Relaxed surfaces of GeSi7 (R-3m)

Miller indices refer to the conventional cell with roughly a = 7.7 Å, c = 18.9 Å. A slab's termination, or an adsorbate's site, needn't be the most stable one. Unless it was free, the lattice is the bulk crystal's, which may come from another functional.

A (01-12) slab (4 Ge and 28 Si atoms), relaxed in r2SCAN:
32
Lattice="7.7335 0 0 0 7.7347 0 0 0 23.4715" pbc="T T F"
Ge 5.474 3.867 6.628
Si 0.342 0 6.962
Si 5.839 0 7.578
Si 0.011 3.867 7.554
Si 4.944 2.052 8.218
Si 4.944 5.682 8.218
Si 0.872 1.854 8.365
Si 0.872 5.88 8.365
Si 2.962 1.937 9.535
Si 2.962 5.797 9.535
Si 6.7 1.977 9.815
Si 6.7 5.757 9.815
Si 2.99 0 10.925
Si 2.962 3.867 10.932
Ge 6.686 0 11.149
Si 6.692 3.867 11.196
Ge 1.043 0 12.322
Si 1.036 3.867 12.276
Si 4.739 0 12.547
Si 4.767 3.867 12.539
Si 1.028 1.977 13.656
Si 1.028 5.757 13.656
Si 4.767 1.937 13.937
Si 4.767 5.797 13.937
Si 6.857 1.854 15.107
Si 6.857 5.88 15.107
Si 2.785 2.052 15.253
Si 2.785 5.682 15.253
Si 1.89 0 15.893
Si 7.718 3.867 15.918
Si 7.387 0 16.509
Ge 2.255 3.867 16.843

A (0001) slab (4 Ge and 28 Si atoms), relaxed in r2SCAN:
32
Lattice="7.7347 0 0 -3.8673 6.6984 0 0 0 24.1589" pbc="T T F"
Ge 0 0 6.425
Si -1.892 3.373 7.386
Si 1.892 3.373 7.386
Si 0 6.65 7.386
Si 0 2.085 7.712
Si 3.867 2.233 7.726
Si -2.062 5.656 7.712
Si 2.062 5.656 7.712
Si 0 2.201 10.093
Si 3.867 2.233 10.136
Si -1.961 5.598 10.093
Si 1.961 5.598 10.093
Ge 0 4.466 10.849
Si 1.93 1.114 10.901
Si 5.805 1.114 10.901
Si 3.867 4.47 10.901
Si 1.938 1.119 13.258
Si 5.797 1.119 13.258
Ge 0 4.466 13.31
Si 3.867 4.461 13.258
Si 0 0 14.023
Si 3.867 0.032 14.066
Si 1.961 3.333 14.066
Si 5.774 3.333 14.066
Si 0 0 16.433
Si 3.867 0.148 16.447
Si 2.062 3.275 16.447
Si 5.673 3.275 16.447
Si 0 2.281 16.773
Si -1.892 5.558 16.773
Si 1.892 5.558 16.773
Ge 3.867 2.233 17.734

A (10-11) slab (4 Ge and 28 Si atoms), relaxed in r2SCAN with the first 16 atoms held:
32
Lattice="7.7335 0 0 -3.8656 6.6981 0 0 0 24.171" pbc="T T F"
Si 2.901 0.557 10.117
Si 6.767 0.558 10.141
Si 0.967 3.907 10.117
Si 4.835 3.907 10.117
Si 0.967 1.675 10.906
Si 4.834 1.674 10.882
Si -0.965 5.023 10.906
Si 2.9 5.023 10.906
Si 0.948 1.663 13.266
Ge 4.857 1.661 13.265
Si -0.965 5.023 13.273
Si 2.902 5.046 13.266
Si -0.945 2.802 14.072
Ge 2.879 2.803 14.073
Si -2.898 6.14 14.064
Si 0.969 6.116 14.072
Ge -2.823 6.096 6.461
Si 2.946 2.765 6.916
Si -1.025 2.828 7.535
Si 0.906 6.172 7.535
Ge 6.894 0.485 7.675
Si 2.759 0.577 7.734
Si 1.04 3.865 7.713
Si 4.747 4.02 7.734
Si -0.854 2.879 16.461
Si 2.762 2.871 16.515
Si 0.947 5.999 16.461
Si -2.892 6.136 16.469
Si 6.723 0.583 16.74
Si 2.929 0.591 16.892
Si 4.82 3.866 16.892
Si 0.945 3.92 17.633

A (11-23) slab (8 Ge and 56 Si atoms), relaxed in r2SCAN with the first 24 atoms held:
64
Lattice="7.7335 0 0 -3.8656 12.8263 0 0 0 27.0928" pbc="T T F"
Ge -0.986 4.962 11.911
Si 2.923 4.961 11.91
Si -2.897 11.38 11.876
Si 0.969 11.369 11.898
Si 0.97 0.874 12.31
Si 4.835 0.874 12.31
Si -0.964 7.311 12.314
Si 2.903 7.287 12.309
Si 2.903 1.457 13.546
Si 6.768 1.457 13.546
Si 4.837 7.846 13.542
Si 0.969 7.87 13.547
Ge -2.875 10.195 13.944
Si 0.95 10.196 13.946
Si -0.964 3.777 13.98
Si 2.903 3.788 13.958
Si 0.969 4.373 15.195
Si 4.837 4.384 15.174
Si -0.943 10.791 15.208
Ge 2.882 10.792 15.209
Si 2.903 0.291 15.607
Si 6.77 0.315 15.612
Si 0.969 6.704 15.608
Si 4.838 6.704 15.608
Si 2.207 2.709 7.074
Si -0.954 5.004 7.312
Ge 1.051 10.336 7.337
Si -0.085 2.922 7.607
Si 2.776 4.767 7.867
Si -2.851 10.482 8.229
Si 0.874 5.923 8.448
Ge -0.806 11.685 8.446
Si 4.848 5.661 8.525
Si 2.856 11.613 8.535
Si 6.781 1.206 8.935
Si 2.862 1.317 8.886
Si 0.967 8.257 8.945
Si 4.833 8.107 9.053
Si 4.821 1.977 10.126
Si 0.981 1.951 10.19
Si -0.937 8.482 10.309
Si 2.871 8.464 10.31
Ge 1.016 4.424 10.54
Si 4.814 4.386 10.588
Si -0.98 10.776 10.704
Si 2.907 10.759 10.73
Si -0.963 7.324 16.75
Si 2.907 7.241 16.789
Si 0.931 0.869 16.927
Si 4.864 0.858 16.917
Si 2.879 9.529 17.187
Si -0.932 9.624 17.231
Si 1.049 3.309 17.375
Ge 4.708 3.315 17.424
Si -0.956 4.303 18.11
Si 1.807 11.981 18.437
Si -2.92 9.856 18.486
Si 0.998 9.761 18.59
Si -3.649 12.144 18.675
Ge 2.821 3.867 19.022
Si 2.765 6.407 19.002
Si -0.896 6.51 18.976
Si 4.756 7.582 19.361
Si 0.973 7.676 19.966
